Relaxed surfaces of TeSCd2 (I-42d)

Miller indices refer to the conventional cell with roughly a = 6.2 Å, c = 12.3 Å. A slab's termination, or an adsorbate's site, needn't be the most stable one. Unless it was free, the lattice is the bulk crystal's, which may come from another functional.

A (110) slab (12 Cd, 6 S and 6 Te atoms), relaxed in r2SCAN+rVV10:
24
Lattice="7.5506 0 0 -2.4845 7.1301 0 0 0 25.6346" pbc="T T F"
Te 2.587 3.501 7.021
S 7.53 0.032 7.277
Cd 2.897 6.101 7.858
Cd 0.226 2.402 7.96
Cd -1.369 6.155 9.274
Cd 3.769 2.89 9.486
S 6.242 3.616 9.533
Te 3.675 0.072 9.705
Cd 0.015 2.868 11.614
S 2.468 3.617 11.606
Te 7.482 0.041 11.683
Cd 2.399 6.136 12.037
Cd 3.641 2.571 13.597
S 3.71 0.052 14.028
Te 6.24 3.606 13.951
Cd -1.227 6.433 14.021
Te 2.433 3.637 15.929
S 7.484 0.051 16.101
Cd 2.527 6.455 16.149
Cd -0.127 2.59 16.361
Cd -1.017 5.967 17.674
Cd 4.139 2.536 17.776
S 6.287 3.597 18.358
Te 1.344 7.066 18.614

A (102) slab (20 Cd, 10 S and 10 Te atoms), relaxed in r2SCAN+rVV10:
40
Lattice="6.1848 0 0 0 17.4513 0 0 0 23.4261" pbc="T T F"
Te 6.16 12.996 6.957
Te 0.064 17.413 6.972
S 0 8.751 7.349
S 0.099 4.428 7.376
Cd 5.064 2.322 7.749
Cd 4.801 15.237 7.849
Cd 5.182 6.566 7.882
Cd 4.895 10.765 7.979
Cd 1.557 13.066 9.276
Cd 1.409 8.89 9.428
Te 2.976 2.138 9.544
S 2.952 10.92 9.538
S 2.957 15.218 9.523
Cd 1.385 17.254 9.451
Cd 1.236 4.354 9.629
Te 2.976 6.56 9.552
Te 6.093 13.057 11.594
Cd 4.518 15.405 11.555
S 6.105 17.425 11.589
Cd 4.763 2.16 11.713
Cd 4.277 10.886 11.713
S 6.105 4.347 11.837
Te 6.093 8.715 11.832
Cd 4.518 6.368 11.871
Cd 1.236 17.418 13.797
Te 2.976 2.182 13.882
S 2.957 6.554 13.903
S 2.952 10.852 13.888
Te 2.976 15.212 13.874
Cd 1.385 4.518 13.975
Cd 1.409 12.882 13.998
Cd 1.557 8.706 14.15
Cd 4.895 11.007 15.447
Cd 5.182 15.206 15.544
Cd 4.801 6.535 15.578
Cd 5.064 1.998 15.677
S 0.099 17.344 16.05
S 0 13.021 16.078
Te 0.064 4.359 16.454
Te 6.16 8.777 16.469

A (001) slab (12 Cd, 6 S and 6 Te atoms), relaxed in r2SCAN+rVV10:
24
Lattice="6.1848 0 0 0 6.1848 0 0 0 32.8453" pbc="T T F"
Cd 1.695 1.577 8.538
Te 5.93 3.33 8.513
S 3.25 6.014 8.811
Cd 4.696 1.381 10.247
Cd 1.531 4.754 10.248
S 0.034 0.009 11.775
Te 3.081 3.055 11.85
Cd 4.865 4.679 13.311
Cd 1.315 1.501 13.385
S 6.172 3.1 14.859
Te 3.103 6.168 14.916
Cd 4.639 1.8 16.423
Cd 1.546 4.371 16.423
Te 6.174 6.168 17.929
S 3.106 3.1 17.986
Cd 1.778 1.501 19.461
Cd 4.412 4.679 19.534
Te 0.012 3.055 20.995
S 3.059 0.009 21.071
Cd 4.582 1.381 22.599
Cd 1.561 4.754 22.598
S 6.027 6.014 24.034
Cd 1.397 1.577 24.307
Te 3.347 3.33 24.332

A (103) slab (24 Cd, 12 S and 12 Te atoms), relaxed in r2SCAN+rVV10 with the first 18 atoms held:
48
Lattice="11.5548 0 0 3.3104 11.9183 0 0 0 24.6378" pbc="T T F"
Cd 4.971 0.46 10.609
Cd 6.626 6.419 10.609
Te 8.213 4.138 11.037
Te 9.868 10.097 11.037
Cd 10.87 5.004 11.338
Cd 12.525 10.964 11.338
S 12.335 2.993 11.892
S 13.99 8.952 11.892
Cd 3.194 3.691 12.319
Cd 4.849 9.65 12.319
S 4.902 1.848 12.746
S 6.557 7.807 12.746
Cd 7.195 2.816 13.299
Cd 8.85 8.775 13.299
Te 9.024 0.703 13.601
Te 10.68 6.662 13.601
Cd 11.56 1.839 14.029
Cd 13.215 7.798 14.029
Te 1.214 2.289 7.25
Te 3.254 8.838 7.377
Cd 3.552 11.553 7.669
S 5.642 1.396 8.374
Cd 3.68 2.934 8.417
S 7.475 7.354 8.435
Cd 5.754 9.07 8.528
S 9.769 0.457 9.313
Cd 7.818 2.047 9.286
S 11.572 6.308 9.291
Cd 9.694 7.867 9.379
Cd 2.187 7.503 9.74
Cd 11.932 1.703 9.855
Te 4.003 5.233 10.052
Te 5.658 11.325 10.209
Te 4.966 11.475 14.454
Te 3.332 5.444 14.578
Cd 4.49 0.538 14.769
Cd 6.075 6.426 14.907
S 7.353 4.297 15.34
Cd 9.788 4.639 15.297
S 9.013 10.279 15.322
Cd 11.474 10.651 15.315
S 11.436 3.043 16.218
Cd 2.348 3.334 16.206
Cd 3.788 9.561 16.152
S 12.981 8.975 16.256
Cd 6.898 10.637 17.009
Te 5.834 8.113 17.289
Te 4.124 1.495 17.375
